Relaxed structures: Fm-3m CaO(100) on P42/mnm MgSb2O6(001)

2 cells of CaO(100) on 1 of MgSb2O6(001), with [010] along [100]; the film is strained by −3.0% and −3.0% in the plane and +1.7% along its normal. The learned potential PET-MAD placed the film on the substrate, for up to three pairs of terminations. DFT then relaxed up to 6 Å on each side of the interface, with the rest of the substrate held and the rest of the film rigid, and the same atoms of each slab alone.

The interface (16 Ca, 4 Mg, 40 O and 8 Sb atoms), relaxed in r2SCAN+rVV10:
68
Lattice="4.6503 0 0 0 4.6503 0 0 0 50.4" pbc="T T F"
O 1.28 1.277 6.828
O 3.373 3.37 6.824
Sb 0 0 7.264
Mg 2.325 2.324 8.438
O 3.736 0.913 8.74
O 0.914 3.735 8.74
O 1.405 1.403 10.237
O 3.245 3.246 10.236
Sb 0.001 4.649 10.276
O 3.729 0.924 11.741
Sb 2.326 2.325 11.735
O 0.923 3.727 11.742
Mg 0 0 13.304
O 1.437 1.437 13.304
O 3.213 3.213 13.304
O 3.729 0.921 14.89
Sb 2.325 2.325 14.854
O 0.921 3.729 14.89
O 1.404 1.404 16.346
O 3.246 3.246 16.346
Sb 0 0 16.381
O 3.762 0.888 17.931
Mg 2.325 2.325 17.931
O 0.888 3.762 17.931
Sb 0.003 0.002 19.493
O 1.402 1.403 19.506
O 3.252 3.251 19.494
O 3.719 0.915 20.983
Sb 2.335 2.336 20.962
O 0.913 3.719 20.984
O 1.393 1.395 22.491
O 3.206 3.209 22.521
Mg 4.628 4.63 22.723
Sb 2.249 2.25 23.993
O 3.755 1.135 24.272
O 1.134 3.757 24.271
O 1.896 1.898 26.063
Ca 4.236 1.835 26.436
Ca 1.832 4.239 26.435
O 4.143 4.145 26.783
O 4.197 1.854 28.993
O 1.851 4.2 28.993
Ca 4.18 4.183 28.987
Ca 1.87 1.874 29.059
O 1.862 1.866 31.432
Ca 4.187 1.866 31.432
Ca 1.862 4.191 31.432
O 4.187 4.191 31.432
Ca 1.862 1.866 33.87
O 4.187 1.866 33.87
O 1.862 4.191 33.87
Ca 4.187 4.191 33.87
O 1.862 1.866 36.308
Ca 4.187 1.866 36.308
Ca 1.862 4.191 36.308
O 4.187 4.191 36.308
Ca 1.862 1.866 38.746
O 4.187 1.866 38.746
O 1.862 4.191 38.746
Ca 4.187 4.191 38.746
O 1.862 1.866 41.159
Ca 4.191 1.867 41.173
Ca 1.865 4.192 41.173
O 4.187 4.191 41.159
O 4.187 1.863 43.547
O 1.862 4.188 43.547
Ca 1.863 1.864 43.589
Ca 4.188 4.189 43.589

The strained slab of Fm-3m CaO(100) alone (16 Ca and 16 O atoms), relaxed in r2SCAN+rVV10:
32
Lattice="4.6503 0 0 0 4.6503 0 0 0 30.24" pbc="T T F"
Ca 4.208 1.885 6.634
Ca 1.883 4.21 6.634
O 1.883 1.885 6.66
O 4.208 4.21 6.66
Ca 1.882 1.885 9.038
O 4.207 1.885 9.027
O 1.882 4.21 9.027
Ca 4.208 4.21 9.038
O 1.882 1.886 11.46
Ca 4.207 1.886 11.46
Ca 1.882 4.211 11.46
O 4.207 4.211 11.46
Ca 1.882 1.886 13.898
O 4.207 1.886 13.898
O 1.882 4.211 13.898
Ca 4.207 4.211 13.898
O 1.882 1.886 16.336
Ca 4.207 1.886 16.336
Ca 1.882 4.211 16.336
O 4.207 4.211 16.336
Ca 1.882 1.886 18.774
O 4.207 1.886 18.774
O 1.882 4.211 18.774
Ca 4.207 4.211 18.774
O 1.883 1.886 21.187
Ca 4.211 1.887 21.201
Ca 1.886 4.212 21.201
O 4.208 4.211 21.187
Ca 1.883 1.884 23.617
O 4.208 1.883 23.575
O 1.883 4.208 23.575
Ca 4.209 4.209 23.617
